Relaxed point defects in Ba2Nb2O7 (C2/m)

Each is one defect in a periodic cell, named by the atoms that it adds and removes. Nearby atoms may have rearranged, and its site needn't be the most stable one. Unless it was free, the lattice is the bulk crystal's, which may come from another functional.

W in place of one Nb atom (Ba10Nb9O35W, charge -1), loosely relaxed in r2SCAN:
55
Lattice="0 10.4999 0 9.0974 0 -5.3196 -1.8056 5.2499 -10.6977" pbc="T T T"
Ba 7.224 8.294 -15.77
Ba 7.161 12.647 -15.816
Nb 4.336 10.51 -13.722
O 6.908 4.045 -13.051
Nb 5.21 5.177 -13.011
O 1.37 5.322 -12.251
O 5.417 10.511 -12.235
O 4.759 6.685 -11.989
O 4.404 14.289 -12.016
O 0.407 8.895 -11.775
O 0.387 12.047 -11.764
Ba 6.259 12.727 -10.959
Ba 6.311 8.395 -10.811
Ba 2.25 7.281 -10.692
Ba 2.168 13.747 -10.729
O -0.325 14.515 -9.68
O 3.988 8.966 -9.586
O 3.96 12.102 -9.583
O 7.94 3.745 -9.431
O 7.977 6.813 -9.353
O -0.135 6.743 -9.261
O 3.095 5.255 -9.166
O 6.51 10.559 -9.156
O -1.098 10.498 -9.117
Nb 3.791 10.536 -8.617
W -0.766 5.247 -8.406
Nb 7.799 5.254 -8.381
O 1.886 10.501 -8.137
O 5.936 5.264 -7.781
Nb 3.993 5.261 -7.561
Nb -0.004 10.502 -7.638
Nb 7.556 10.536 -7.614
O 4.665 10.538 -6.969
O 0.088 5.361 -6.817
O 7.36 1.573 -6.604
O 3.485 3.771 -6.592
O 3.489 6.757 -6.596
O -0.41 9.035 -6.591
O 7.34 8.982 -6.629
O -0.392 12.006 -6.646
Ba 1.111 3.259 -5.435
Ba 1.144 7.314 -5.387
Ba 5.084 2.052 -5.284
Ba 5.069 8.499 -5.298
O 2.703 1.549 -4.135
O 2.73 9.046 -4.103
O 6.592 3.788 -4.046
O 6.556 6.751 -4.039
O 6.069 10.512 -3.905
O 1.488 5.25 -3.727
Nb 2.25 10.554 -3.142
O 0.327 10.531 -2.866
O 4.239 5.234 -2.543
Nb 2.319 5.227 -2.042
O -0.2 5.216 -1.531

W in place of one Nb atom (Ba10Nb9O35W, atomic moments summing to 0.8 μB), loosely relaxed in r2SCAN:
55
Lattice="0 10.4999 0 9.0974 0 -5.3196 -1.8056 5.2499 -10.6977" pbc="T T T"
Nb 4.646 10.486 -13.787
O 2.747 10.458 -13.339
O 6.789 4.919 -13.242
Nb 4.889 5.143 -12.895
O 1.613 5.271 -12.254
O 5.645 10.494 -12.235
O 4.618 6.675 -11.887
O 0.51 8.936 -11.939
O 0.502 11.984 -11.905
O 4.388 14.139 -11.934
Ba 2.275 7.343 -10.72
Ba -1.77 8.355 -10.662
Ba 6.234 8.399 -10.659
Ba 6.197 12.622 -10.716
Ba 2.135 13.669 -10.66
O -0.296 14.452 -9.667
O 7.898 3.74 -9.454
O 3.915 9.007 -9.464
O 0.044 6.805 -9.383
O 7.936 6.798 -9.364
O 3.891 12.059 -9.439
O -1.222 10.492 -9.158
O 2.787 5.244 -9.12
O 6.747 10.539 -9.128
W -0.516 5.323 -8.504
Nb 3.566 10.524 -8.464
Nb 7.582 5.244 -8.428
O 5.683 5.257 -7.999
O 1.661 10.518 -8.04
Nb 3.784 5.253 -7.57
Nb -0.237 10.513 -7.597
Nb 7.723 10.503 -7.56
O 8.552 5.19 -6.857
O 0.3 5.352 -6.89
O 4.53 10.516 -6.888
O 3.408 3.74 -6.576
O 3.403 6.765 -6.578
O -0.574 9.012 -6.572
O 7.367 8.958 -6.609
O -0.579 12.059 -6.644
O 7.405 1.514 -6.544
Ba 1.087 3.191 -5.383
Ba 5.101 2.093 -5.309
Ba 9.058 7.335 -5.344
Ba 1.104 7.37 -5.338
Ba 5.09 8.41 -5.326
O 2.764 1.546 -4.106
O 6.806 3.716 -4.077
O 6.772 6.756 -4.093
O 2.788 9.008 -4.101
O 1.679 5.248 -3.789
O 5.755 10.488 -3.785
Nb 2.423 10.524 -3.11
O 0.524 10.497 -2.684
Nb 2.65 5.222 -2.215

W in place of one Nb atom (Ba20Nb19O70W, charge +1), loosely relaxed in r2SCAN:
110
Lattice="-6.1946 -5.2499 10.6743 6.9029 10.4999 5.3664 -6.9029 10.4999 -5.3664" pbc="T T T"
O -5.242 9.036 -4.061
O -5.245 11.947 -4.073
W -5.588 10.495 -3.119
O -7.379 10.494 -2.733
O -4.679 10.5 -1.604
O -5.693 6.839 -1.316
O -1.737 8.986 -1.25
O -1.74 12.012 -1.246
Ba -7.995 7.334 0.004
Ba -3.985 8.356 0.041
Ba -3.99 12.646 0.043
O -2.29 3.696 1.248
O -2.291 6.749 1.235
O -6.297 8.975 1.214
O -6.303 12.016 1.207
O -2.294 14.253 1.238
O -2.293 17.307 1.255
O -7.421 5.237 1.543
O 0.566 5.238 1.529
O -3.421 10.501 1.507
O 0.573 15.76 1.53
Nb -2.627 5.226 2.23
Nb -6.642 10.497 2.208
Nb 1.355 10.501 2.239
Nb -2.631 15.774 2.235
O -4.532 5.242 2.651
O -8.541 10.491 2.652
O -0.549 10.506 2.663
O -4.532 15.755 2.66
Nb -2.446 -0.002 3.091
Nb -6.429 5.242 3.098
Nb 1.537 5.215 3.099
Nb -2.451 10.503 3.083
Nb 1.547 15.785 3.098
O -9.688 5.246 3.795
O -1.652 5.235 3.795
O -5.658 10.504 3.767
O 2.332 10.502 3.808
O -1.652 15.766 3.799
O -2.761 -1.514 4.082
O -2.759 1.518 4.072
O -6.778 3.727 4.102
O 1.203 3.661 4.053
O 1.205 6.725 4.113
O -6.781 6.772 4.079
O -2.79 8.976 4.068
O 5.21 8.979 4.134
O -2.795 12.026 4.071
O 5.211 12.025 4.128
O 1.213 14.277 4.113
Ba -5.081 2.089 5.336
Ba -9.063 3.146 5.303
Ba -9.062 7.35 5.295
Ba -1.099 7.351 5.34
Ba -5.084 8.413 5.331
Ba 2.889 8.384 5.333
Ba -5.096 12.595 5.335
Ba 2.893 12.615 5.335
Ba -1.097 13.648 5.333
Ba -1.095 3.167 5.372
O -7.392 1.534 6.555
O -3.414 3.731 6.587
O -3.41 6.771 6.58
O -7.404 8.963 6.56
O 0.6 8.987 6.584
O -7.41 12.012 6.575
O 0.608 12.028 6.593
O -3.401 14.226 6.592
O -3.404 17.271 6.597
O -4.517 -0.007 6.892
O -8.635 5.251 6.905
O -0.509 5.26 6.899
O -4.517 10.505 6.901
O 3.503 10.497 6.894
Nb -7.747 0.013 7.548
Nb -3.769 5.255 7.572
Nb -7.757 10.484 7.552
Nb 0.267 10.505 7.583
Nb -3.75 15.745 7.582
O -9.649 0.025 7.974
O -5.684 5.256 7.98
O -9.659 10.474 7.978
O -1.632 10.512 8.035
O -5.649 15.746 8.017
Nb -7.579 5.251 8.428
Nb -3.538 -0.007 8.457
Nb 0.469 5.256 8.465
Nb -3.534 10.508 8.463
O -6.773 0.014 9.118
O -2.796 5.255 9.138
O -6.785 10.484 9.124
O 1.283 10.499 9.129
O -3.886 1.515 9.442
O 0.119 3.729 9.444
O -3.886 8.986 9.448
O -3.877 -1.533 9.456
O 0.122 6.774 9.462
O -3.878 12.032 9.462
Ba -6.212 -2.067 10.626
Ba -6.217 12.564 10.628
Ba -6.194 2.112 10.669
Ba -2.192 3.154 10.684
Ba -2.193 7.348 10.69
Ba -6.196 8.388 10.67
Ba 1.81 8.401 10.704
O -4.501 3.725 11.927
O -4.5 6.777 11.928
O -0.497 8.986 11.936
O -1.626 5.247 12.245
Nb -0.65 5.25 13.809

W in place of one Nb atom (Ba10Nb9O35W, atomic moments summing to 0.8 μB), loosely relaxed in HSE06:
55
Lattice="0 10.4999 0 9.0974 0 -5.3196 -1.8056 5.2499 -10.6977" pbc="T T T"
Nb 4.631 10.487 -13.799
O 2.746 10.46 -13.339
O 6.783 4.908 -13.238
Nb 4.897 5.145 -12.882
O 1.589 5.275 -12.275
O 5.624 10.491 -12.258
O 4.637 6.671 -11.884
O 0.53 8.95 -11.927
O 0.52 11.977 -11.895
O 4.406 14.154 -11.923
Ba 2.271 7.313 -10.713
Ba -1.776 8.396 -10.669
Ba 6.234 8.429 -10.664
Ba 6.194 12.591 -10.719
Ba 2.144 13.698 -10.673
O -0.309 14.449 -9.675
O 7.873 3.752 -9.464
O 3.899 9.011 -9.473
O 3.869 12.043 -9.453
O 0.014 6.8 -9.393
O 7.91 6.788 -9.378
O 2.816 5.241 -9.1
O -1.198 10.497 -9.135
O 6.771 10.537 -9.107
W -0.53 5.316 -8.512
Nb 3.555 10.519 -8.478
Nb 7.565 5.246 -8.44
O 5.681 5.263 -7.993
O 1.665 10.514 -8.043
Nb 3.797 5.253 -7.554
Nb -0.219 10.512 -7.585
Nb 7.738 10.502 -7.548
O 8.533 5.198 -6.883
O 0.287 5.351 -6.903
O 4.51 10.514 -6.91
O 3.425 3.75 -6.563
O 3.419 6.758 -6.569
O -0.551 9.021 -6.564
O 7.389 8.968 -6.598
O -0.551 12.05 -6.635
O 7.43 1.504 -6.535
Ba 1.087 3.217 -5.371
Ba 5.104 2.064 -5.31
Ba 1.103 7.346 -5.334
Ba 9.054 7.31 -5.343
Ba 5.092 8.437 -5.327
O 2.744 1.531 -4.119
O 6.785 3.725 -4.084
O 6.752 6.746 -4.102
O 2.769 9.015 -4.111
O 1.698 5.252 -3.766
O 5.774 10.489 -3.765
Nb 2.409 10.522 -3.124
O 0.525 10.495 -2.684
Nb 2.662 5.225 -2.202

W in place of one Nb atom (Ba10Nb9O35W, charge -1), loosely relaxed in HSE06:
55
Lattice="0 10.4999 0 9.0974 0 -5.3196 -1.8056 5.2499 -10.6977" pbc="T T T"
Ba 7.221 8.321 -15.773
Ba 7.162 12.63 -15.809
Nb 4.325 10.509 -13.741
O 6.904 4.059 -13.057
Nb 5.208 5.167 -13.006
O 1.347 5.328 -12.275
O 5.399 10.511 -12.263
O 4.79 6.674 -11.989
O 4.412 14.298 -12.009
O 0.428 8.915 -11.771
O 0.406 12.029 -11.762
Ba 6.252 12.717 -10.973
Ba 6.306 8.412 -10.822
Ba 2.253 7.26 -10.692
Ba 2.174 13.769 -10.743
O -0.337 14.512 -9.685
O 3.975 8.977 -9.588
O 3.941 12.081 -9.591
O 7.922 3.76 -9.428
O 7.955 6.796 -9.356
O -0.159 6.746 -9.263
O 3.113 5.253 -9.142
O -1.069 10.499 -9.092
O 6.527 10.559 -9.145
Nb 3.779 10.532 -8.617
W -0.756 5.241 -8.41
Nb 7.783 5.255 -8.375
O 1.889 10.499 -8.134
O 5.932 5.265 -7.771
Nb 0.015 10.504 -7.619
Nb 7.567 10.534 -7.613
Nb 4.003 5.262 -7.543
O 4.645 10.538 -6.977
O 0.087 5.359 -6.821
O 7.373 1.557 -6.602
O 3.499 3.778 -6.582
O 3.503 6.752 -6.589
O -0.383 9.048 -6.576
O 7.352 8.995 -6.626
O -0.358 12.002 -6.634
Ba 1.111 3.277 -5.424
Ba 1.141 7.297 -5.382
Ba 5.083 2.03 -5.279
Ba 5.069 8.518 -5.293
O 2.684 1.538 -4.146
O 6.566 3.794 -4.059
O 6.531 6.742 -4.052
O 2.708 9.051 -4.111
O 6.069 10.508 -3.886
O 1.511 5.252 -3.719
Nb 2.234 10.552 -3.158
O 0.324 10.532 -2.875
O 4.242 5.232 -2.549
Nb 2.338 5.228 -2.048
O -0.219 5.219 -1.543

Bi in place of one Ba atom (Ba9BiNb10O35, charge +1), relaxed in r2SCAN:
55
Lattice="0 10.4999 0 9.0974 0 -5.3196 -1.8056 5.2499 -10.6977" pbc="T T T"
Nb 4.671 10.36 -13.8
O 2.757 10.167 -13.362
O 6.637 5.297 -13.333
Nb 4.746 5.317 -12.866
O 1.714 5.319 -12.257
O 5.665 10.387 -12.253
O 0.556 11.928 -11.993
O 4.48 6.847 -11.858
O 4.458 14.272 -11.887
O 0.275 8.942 -11.82
Bi -1.783 8.558 -10.692
Ba -1.788 12.561 -10.699
Ba 6.161 12.566 -10.734
Ba 2.152 13.703 -10.673
Ba 2.145 7.389 -10.627
Ba 6.243 8.366 -10.522
O 7.892 3.694 -9.491
O -0.31 6.957 -9.483
O 3.848 12.006 -9.467
O -0.223 14.374 -9.53
O 3.92 8.98 -9.392
O -1.199 10.25 -9.293
O 7.974 6.71 -9.217
O 2.77 5.303 -9.117
O 6.872 10.583 -9.032
Nb -0.589 5.375 -8.508
Nb 7.594 5.121 -8.375
Nb 3.532 10.507 -8.432
O 5.694 5.17 -8.009
O 1.617 10.425 -8.008
Nb 3.783 5.255 -7.575
Nb -0.279 10.368 -7.635
Nb 7.913 10.615 -7.508
O 0.415 5.326 -6.963
O 4.532 10.553 -6.882
O -0.658 11.948 -6.776
O 8.517 4.994 -6.722
O 3.398 3.727 -6.614
O 7.659 1.689 -6.518
O 3.47 6.749 -6.532
O -0.579 8.931 -6.533
O 7.543 9.12 -6.477
Ba 1.073 3.11 -5.486
Ba 5.174 2.137 -5.385
Ba 1.153 7.316 -5.273
Ba 5.169 8.448 -5.339
O 2.84 1.598 -4.152
O 7.045 3.685 -4.185
O 2.87 9.016 -4.133
O 6.774 6.674 -4.027
O 1.655 5.136 -3.758
O 5.579 10.57 -3.75
Nb 2.573 10.56 -3.156
O 0.673 10.518 -2.727
Nb 2.653 5.11 -2.216

Bi in place of one Ba atom (Ba9BiNb10O35, charge -1), loosely relaxed in r2SCAN:
55
Lattice="0 10.4999 0 9.0974 0 -5.3196 -1.8056 5.2499 -10.6977" pbc="T T T"
Bi 7.073 7.903 -15.363
O 5.054 12.135 -14.7
Nb 4.635 10.571 -13.811
O 6.727 4.665 -12.945
Nb 4.869 5.198 -12.857
O 1.587 5.286 -12.266
O 5.525 10.484 -12.193
O 0.748 8.966 -12.094
O 4.583 6.751 -11.875
O 0.518 12.003 -11.888
O 4.286 14.243 -11.87
Ba 6.156 12.685 -10.787
Ba 2.205 7.369 -10.702
Ba -1.783 12.454 -10.655
Ba 6.203 8.431 -10.618
Ba 2.08 13.711 -10.609
O -0.068 6.799 -9.574
O 7.87 6.7 -9.547
O -0.294 14.37 -9.522
O 7.898 3.642 -9.427
O 3.91 9.004 -9.414
O 3.868 12.058 -9.443
O 2.873 5.284 -9.135
O -1.385 10.2 -9.034
O 6.728 10.652 -9.004
Nb 7.601 5.212 -8.469
Nb -0.687 5.34 -8.471
Nb 3.536 10.534 -8.453
O 1.613 10.487 -8.094
O 5.713 5.227 -7.938
Nb 3.811 5.255 -7.556
Nb -0.271 10.447 -7.575
Nb 7.789 10.504 -7.499
O 8.646 5.338 -6.99
O 0.425 5.35 -6.995
O 4.473 10.532 -6.858
O -0.639 12.054 -6.748
O 3.402 3.722 -6.597
O 3.456 6.775 -6.557
O 7.449 8.901 -6.646
O -0.533 9.067 -6.385
O 7.557 1.412 -6.286
Ba 1.057 3.182 -5.421
Ba 5.105 2.098 -5.311
Ba 1.128 7.33 -5.344
Ba 5.139 8.427 -5.316
O 2.763 1.511 -4.182
O 6.738 3.836 -4.188
O 2.824 8.973 -4.102
O 1.659 5.236 -3.862
O 5.743 10.498 -3.772
Nb 2.443 10.51 -3.145
O 4.538 5.45 -2.827
O 0.539 10.453 -2.757
Nb 2.657 5.284 -2.29

Bi in place of one Ba atom (Ba9BiNb10O35, charge +2, atomic moments summing to 0.9 μB), loosely relaxed in r2SCAN:
55
Lattice="0 10.4999 0 9.0974 0 -5.3196 -1.8056 5.2499 -10.6977" pbc="T T T"
Nb 4.677 10.296 -13.807
O 6.552 5.267 -13.353
O 2.765 10.06 -13.357
Nb 4.659 5.332 -12.858
O 1.801 5.346 -12.264
O 5.668 10.362 -12.269
O 0.572 11.855 -11.993
O 4.416 14.279 -11.884
O 4.477 6.875 -11.85
O 0.202 8.866 -11.832
Ba 6.145 12.572 -10.767
Bi -1.79 8.567 -10.703
Ba -1.788 12.56 -10.701
Ba 2.133 13.708 -10.664
Ba 2.166 7.404 -10.61
Ba 6.261 8.369 -10.485
O -0.28 14.457 -9.57
O 7.889 3.683 -9.501
O -0.487 7.064 -9.538
O 3.848 12.016 -9.47
O 3.937 9.002 -9.399
O -1.196 10.219 -9.331
O 7.991 6.687 -9.188
O 2.757 5.32 -9.123
O 6.986 10.65 -8.992
Nb -0.703 5.427 -8.541
Nb 7.594 5.095 -8.373
Nb 3.53 10.52 -8.434
O 5.701 5.159 -8.016
O 1.613 10.412 -8.01
Nb 3.784 5.268 -7.59
Nb -0.28 10.347 -7.649
Nb 8.027 10.676 -7.484
O 0.329 5.399 -7.027
O 4.56 10.569 -6.901
O -0.673 11.94 -6.833
O 8.516 4.969 -6.692
O 3.378 3.747 -6.629
O 3.47 6.763 -6.552
O 7.82 1.813 -6.481
O -0.574 8.932 -6.524
O 7.607 9.207 -6.452
Ba 1.058 3.117 -5.534
Ba 5.154 2.153 -5.415
Ba 5.187 8.456 -5.364
Ba 1.173 7.322 -5.256
O 2.847 1.626 -4.176
O 7.12 3.618 -4.202
O 2.905 9.024 -4.143
O 6.755 6.61 -4.027
O 1.67 5.112 -3.761
O 5.504 10.594 -3.758
Nb 2.663 10.58 -3.172
O 0.764 10.514 -2.694
Nb 2.654 5.044 -2.219

Bi in place of one Ba atom (Ba9BiNb10O35, charge +3), loosely relaxed in r2SCAN:
55
Lattice="0 10.4999 0 9.0974 0 -5.3196 -1.8056 5.2499 -10.6977" pbc="T T T"
Nb 4.666 10.235 -13.832
O 6.181 5.259 -13.476
O 2.752 9.978 -13.356
Nb 4.294 5.325 -12.734
O 5.676 10.332 -12.316
O 2.128 5.348 -12.248
O 0.589 11.793 -11.972
O 0.112 8.818 -11.763
O 4.37 14.251 -11.779
O 4.444 6.878 -11.745
Ba 6.148 12.556 -10.762
Ba 2.064 13.706 -10.57
Ba 2.119 7.381 -10.491
Ba 6.28 8.367 -10.451
O -0.461 14.598 -9.577
O 7.889 3.699 -9.517
O -0.775 7.206 -9.519
O 3.833 12.017 -9.459
O 3.935 9.009 -9.427
O -1.235 10.202 -9.387
O 2.78 5.295 -9.091
O 7.998 6.695 -9.114
O 7.365 10.741 -8.999
Nb -1.064 5.5 -8.547
Nb 3.483 10.509 -8.454
Nb 7.622 5.078 -8.354
O 1.557 10.369 -8.073
O 5.742 5.122 -7.96
Nb -0.321 10.327 -7.673
Nb 3.817 5.259 -7.572
Nb 8.364 10.749 -7.475
O -0.06 5.492 -7.026
O 4.519 10.543 -6.933
O -0.693 11.942 -6.905
O 3.368 3.757 -6.6
O 8.531 4.951 -6.637
O 3.467 6.768 -6.57
O 8.077 1.955 -6.503
O -0.59 8.943 -6.515
O 7.759 9.347 -6.446
Ba 1.023 3.116 -5.57
Ba 5.181 2.126 -5.53
Ba 5.236 8.456 -5.452
Ba 1.154 7.306 -5.264
O 2.856 1.627 -4.275
O 7.189 3.566 -4.263
O 2.928 9 -4.244
O 6.717 6.543 -4.049
O 5.172 10.594 -3.774
O 1.633 5.082 -3.706
Nb 3.005 10.573 -3.287
O 1.12 10.508 -2.542
Nb 2.641 4.985 -2.19
Bi 0.005 3.382 -0.003
Ba 0.006 7.358 -0.005

Bi in place of one Ba atom (Ba9BiNb10O35, charge -2, atomic moments summing to 0.7 μB), loosely relaxed in r2SCAN:
55
Lattice="0 10.4999 0 9.0974 0 -5.3196 -1.8056 5.2499 -10.6977" pbc="T T T"
Bi 7.089 7.665 -14.775
Nb 4.564 10.585 -13.831
Nb 4.972 5.139 -12.91
O 6.792 4.348 -12.774
O 1.395 5.187 -12.181
O 0.728 8.956 -12.16
O 5.478 10.65 -12.238
O 4.265 14.175 -12.014
O 4.517 6.618 -11.879
O 0.504 12.027 -11.772
Ba 6.166 8.442 -10.903
Ba 6.25 12.76 -10.85
Ba 2.089 7.288 -10.682
Ba 2.152 13.656 -10.59
O 7.795 6.791 -9.602
O 3.86 9.004 -9.619
O 4 12.108 -9.486
O 7.897 3.768 -9.409
O -0.174 14.259 -9.408
O 6.611 10.502 -9.271
O 2.935 5.227 -9.122
O 0.015 6.703 -9.127
O -1.344 10.846 -8.936
Nb 3.619 10.533 -8.598
Nb 7.596 5.33 -8.464
Nb -0.628 5.106 -8.238
O 1.706 10.627 -8.246
O 5.738 5.302 -7.819
Nb 7.642 10.499 -7.728
Nb -0.15 10.649 -7.584
Nb 3.823 5.254 -7.514
O 8.756 5.48 -7.072
O 4.476 10.452 -6.959
O 7.27 1.503 -6.78
O 0.488 5.111 -6.769
O 7.332 8.972 -6.712
O 3.389 6.804 -6.601
O -0.518 9.092 -6.647
O 3.445 3.744 -6.507
O -0.387 12.06 -6.413
Ba 1.055 7.36 -5.455
Ba 5.171 2.039 -5.376
Ba 9.062 7.402 -5.356
Ba 5.087 8.423 -5.345
Ba 1.185 3.172 -5.096
O 6.765 6.747 -4.261
O 2.884 1.392 -4.12
O 2.771 8.88 -4.065
O 6.619 3.675 -3.92
O 1.689 5.406 -3.838
O 5.89 10.45 -3.844
Nb 2.367 10.425 -3.126
O 0.444 10.492 -2.92
O 4.49 5.569 -2.751
Nb 2.617 5.354 -2.231

Bi in place of one Ba atom (Ba9BiNb10O35, charge -3), loosely relaxed in r2SCAN:
55
Lattice="0 10.4999 0 9.0974 0 -5.3196 -1.8056 5.2499 -10.6977" pbc="T T T"
Ba 7.084 12.844 -15.725
Bi 7.273 6.695 -15.633
Nb 4.052 10.835 -13.531
Nb 5.105 5.052 -13.078
O 6.906 4.209 -12.897
O 2.344 11.436 -12.858
O 1.434 5.194 -12.246
O 5.307 10.737 -12.163
O 4.396 14.115 -12.144
O 4.716 6.532 -12.033
O 0.694 9.279 -11.846
O 0.116 12.457 -11.72
Ba 6.19 8.501 -11.094
Ba 2.131 7.311 -10.792
Ba 6.349 12.772 -10.841
Ba 2.223 13.587 -10.784
O 7.827 6.828 -9.601
O 3.947 8.989 -9.633
O 4.075 12.119 -9.538
O 7.975 3.853 -9.344
O 3.197 5.183 -9.286
O 6.736 10.473 -9.315
O 0.229 6.522 -9.165
O 0.181 13.962 -9.109
O -1.344 10.885 -8.896
Nb 3.647 10.553 -8.661
Nb 7.729 5.418 -8.413
O 1.729 10.628 -8.364
Nb -0.457 4.964 -8.274
Nb 7.729 10.394 -7.756
O 5.906 5.359 -7.7
Nb 3.95 5.233 -7.617
Nb -0.093 10.685 -7.614
O 4.428 10.522 -6.994
O 7.328 8.807 -6.887
O 7.212 1.368 -6.773
O 3.37 6.766 -6.761
O -0.464 9.109 -6.702
O 3.515 3.733 -6.624
O 0.423 5.175 -6.649
O -0.291 12.056 -6.378
Ba 1.096 7.391 -5.5
Ba 5.054 8.415 -5.54
Ba 5.256 2.098 -5.284
Ba 1.295 3.251 -5.119
O 6.467 6.716 -4.192
O 2.859 8.897 -4.164
O 2.918 1.409 -4.135
O 5.945 10.354 -3.975
O 1.782 5.477 -3.819
O 5.609 3.898 -3.473
Nb 2.405 10.403 -3.191
O 0.48 10.382 -3.121
Nb 2.185 5.622 -1.99
O -0.073 5.571 -1.753

Bi in place of one Ba atom (Ba9BiNb10O35, charge +2, atomic moments summing to 0.9 μB), loosely relaxed in HSE06:
55
Lattice="0 10.4999 0 9.0974 0 -5.3196 -1.8056 5.2499 -10.6977" pbc="T T T"
Nb 4.663 10.296 -13.817
O 2.762 10.067 -13.358
O 6.551 5.261 -13.348
Nb 4.67 5.326 -12.849
O 1.785 5.345 -12.281
O 5.65 10.372 -12.293
O 0.591 11.849 -11.987
O 4.436 14.287 -11.872
O 4.493 6.857 -11.842
O 0.208 8.886 -11.816
Ba 6.138 12.551 -10.76
Bi -1.791 8.566 -10.702
Ba -1.79 12.561 -10.701
Ba 2.145 13.743 -10.67
Ba 2.17 7.369 -10.614
Ba 6.252 8.394 -10.497
O -0.516 7.057 -9.552
O -0.295 14.469 -9.575
O 7.872 3.698 -9.504
O 3.823 12.003 -9.481
O 3.921 9.007 -9.407
O -1.181 10.208 -9.329
O 7.97 6.673 -9.185
O 2.781 5.319 -9.099
O 7.014 10.651 -8.969
Nb -0.724 5.43 -8.556
Nb 7.583 5.091 -8.37
Nb 3.519 10.516 -8.448
O 5.705 5.161 -8.003
O 1.612 10.407 -8.02
Nb -0.267 10.34 -7.653
Nb 3.798 5.268 -7.575
Nb 8.048 10.681 -7.471
O 0.301 5.404 -7.052
O 4.538 10.571 -6.925
O -0.648 11.922 -6.833
O 8.501 4.956 -6.695
O 3.398 3.758 -6.616
O 7.843 1.81 -6.476
O 3.495 6.756 -6.544
O -0.557 8.943 -6.522
O 7.622 9.221 -6.451
Ba 1.067 3.146 -5.528
Ba 5.148 2.119 -5.41
Ba 5.177 8.493 -5.356
Ba 1.181 7.303 -5.263
O 2.828 1.608 -4.187
O 7.112 3.634 -4.214
O 2.887 9.032 -4.149
O 6.733 6.598 -4.037
O 1.686 5.122 -3.737
O 5.521 10.594 -3.738
Nb 2.654 10.577 -3.179
O 0.768 10.511 -2.694
Nb 2.664 5.048 -2.209

Bi in place of one Ba atom (Ba9BiNb10O35, charge +1), loosely relaxed in HSE06:
55
Lattice="0 10.4999 0 9.0974 0 -5.3196 -1.8056 5.2499 -10.6977" pbc="T T T"
Nb 4.657 10.364 -13.811
O 2.757 10.174 -13.358
O 6.643 5.288 -13.321
Nb 4.763 5.312 -12.855
O 1.691 5.317 -12.276
O 5.647 10.397 -12.278
O 0.577 11.924 -11.987
O 4.5 6.831 -11.852
O 4.479 14.279 -11.875
O 0.292 8.958 -11.808
Bi -1.786 8.568 -10.693
Ba 6.156 12.543 -10.731
Ba -1.791 12.558 -10.698
Ba 2.162 13.735 -10.681
Ba 2.152 7.354 -10.633
Ba 6.234 8.393 -10.532
O 7.872 3.705 -9.492
O -0.326 6.94 -9.485
O 3.824 11.995 -9.478
O -0.23 14.38 -9.533
O 3.902 8.986 -9.4
O -1.181 10.248 -9.283
O 7.951 6.695 -9.223
O 2.795 5.301 -9.096
O 6.89 10.583 -9.017
Nb -0.602 5.37 -8.515
Nb 7.581 5.119 -8.377
Nb 3.519 10.505 -8.446
O 5.696 5.175 -8.001
O 1.618 10.421 -8.013
Nb 3.797 5.255 -7.561
Nb -0.265 10.364 -7.633
Nb 7.923 10.612 -7.501
O 0.403 5.332 -6.982
O 4.509 10.553 -6.905
O -0.632 11.933 -6.772
O 8.5 4.991 -6.732
O 3.418 3.738 -6.604
O 7.669 1.681 -6.528
O 3.491 6.744 -6.53
O -0.559 8.943 -6.527
O 7.551 9.127 -6.478
Ba 1.08 3.142 -5.481
Ba 5.172 2.104 -5.379
Ba 1.161 7.293 -5.273
Ba 5.159 8.482 -5.333
O 2.818 1.582 -4.163
O 7.028 3.703 -4.197
O 2.851 9.023 -4.138
O 6.751 6.672 -4.03
O 1.672 5.142 -3.733
O 5.602 10.567 -3.727
Nb 2.556 10.557 -3.165
O 0.668 10.514 -2.73
Nb 2.665 5.115 -2.203

Bi in place of one Ba atom (Ba9BiNb10O35, atomic moments summing to 0.7 μB), relaxed in HSE06:
55
Lattice="0 10.4999 0 9.0974 0 -5.3196 -1.8056 5.2499 -10.6977" pbc="T T T"
Bi 7.106 8.287 -15.636
O 4.975 12.137 -14.656
Nb 4.616 10.543 -13.835
O 6.75 5.201 -13.291
Nb 4.855 5.279 -12.884
O 1.639 5.277 -12.271
O 5.607 10.423 -12.298
O 4.537 6.81 -11.916
O 0.573 8.983 -11.874
O 0.525 11.988 -11.924
O 4.504 14.286 -11.874
Ba 2.177 7.341 -10.669
Ba -1.8 12.484 -10.696
Ba 6.176 12.562 -10.721
Ba 2.173 13.692 -10.698
Ba 6.214 8.422 -10.592
O -0.215 6.805 -9.502
O 3.845 11.991 -9.482
O -0.169 14.261 -9.494
O 7.838 3.668 -9.434
O 7.847 6.703 -9.406
O 3.899 8.98 -9.402
O -1.253 10.218 -9.187
O 2.75 5.258 -9.1
O 6.822 10.592 -8.991
Nb -0.497 5.265 -8.494
Nb 3.513 10.504 -8.457
Nb 7.507 5.181 -8.423
O 5.609 5.201 -7.996
O 1.614 10.446 -8.049
Nb -0.265 10.394 -7.612
Nb 3.731 5.237 -7.545
Nb 7.845 10.566 -7.467
O 0.509 5.26 -6.959
O 8.439 5.22 -6.859
O 4.472 10.549 -6.893
O -0.632 11.962 -6.742
O 3.378 3.72 -6.568
O 3.428 6.747 -6.537
O -0.539 8.977 -6.492
O 7.496 9.034 -6.521
O 7.568 1.552 -6.381
Ba 1.05 3.135 -5.361
Ba 5.115 8.461 -5.353
Ba 5.106 2.106 -5.342
Ba 1.109 7.271 -5.265
O 6.805 3.926 -4.34
O 2.786 1.511 -4.147
O 2.808 8.981 -4.1
O 1.641 5.164 -3.741
O 5.687 10.527 -3.748
Nb 2.476 10.51 -3.133
O 4.545 5.214 -2.715
O 0.594 10.491 -2.692
Nb 2.653 5.204 -2.2
